Relaxed point defects in Ga3Sb3In2As2 (Imm2)

Each is one defect in a periodic cell, named by the atoms that it adds and removes. Nearby atoms may have rearranged, and its site needn't be the most stable one. Unless it was free, the lattice is the bulk crystal's, which may come from another functional.

One In vacancy (As12Ga18In11Sb18), relaxed in r2SCAN+rVV10:
59
Lattice="-6.4638 10.7433 3.053 0 -21.4866 -6.106 -4.3092 0 12.2119" pbc="T T T"
As -1.875 -17.284 -4.583
Ga -2.164 -19.202 -3.109
In -2.143 -15.24 -2.921
Sb -4.307 -10.724 -1.498
As -4.583 -6.547 -1.537
As -4.277 -14.987 -1.321
Ga -4.301 -8.462 -0.057
Ga -4.298 -12.919 0.012
Ga -4.301 -0.004 -0.001
In -4.326 -4.499 0.122
In -4.314 -17.116 0.258
Sb -6.462 -8.596 1.504
Sb -2.166 -8.579 1.531
Sb -6.465 0.005 1.538
Sb -6.468 -12.914 1.552
Sb -2.145 -12.907 1.563
Sb -2.152 0.018 1.56
As -6.461 -4.255 1.704
As -2.188 -4.251 1.719
As -6.462 4.263 1.734
Ga -6.472 -10.732 3.048
Ga -6.468 -2.192 3.046
Ga -2.164 -2.186 3.052
Ga -6.46 2.202 3.065
In -6.472 -6.389 3.266
In -2.15 -6.374 3.293
In -6.46 6.413 3.293
In -6.361 -15.098 3.379
Sb -4.312 -10.801 4.594
Sb -8.631 -10.717 4.617
Sb -4.315 -2.166 4.602
Sb -4.296 2.169 4.587
Sb -4.309 -19.058 4.785
As -8.608 -6.484 4.821
As -4.317 -6.524 4.807
As -4.305 -15.294 4.999
Ga -4.31 -21.358 6.114
Ga -4.309 -13.063 6.056
Ga -8.61 -12.91 6.129
Ga -4.311 -8.603 6.122
Ga -8.616 0.016 6.11
Ga -4.306 0.014 6.104
Ga -8.694 -8.529 6.191
In -8.719 -4.361 6.423
In -4.31 -4.381 6.369
Sb -6.441 -12.92 7.645
Sb -6.469 -8.581 7.651
Sb -6.448 0.033 7.67
As -6.477 -4.252 7.874
As -6.474 4.262 7.886
Ga -6.47 -10.746 9.153
Ga -6.469 -2.163 9.177
Ga -6.397 2.213 9.251
In -6.557 -6.383 9.474
Sb -8.637 -2.175 10.696
Sb -4.308 -2.073 10.714
Sb -8.619 2.162 10.71
As -8.606 6.492 10.927
In -8.518 4.362 12.53
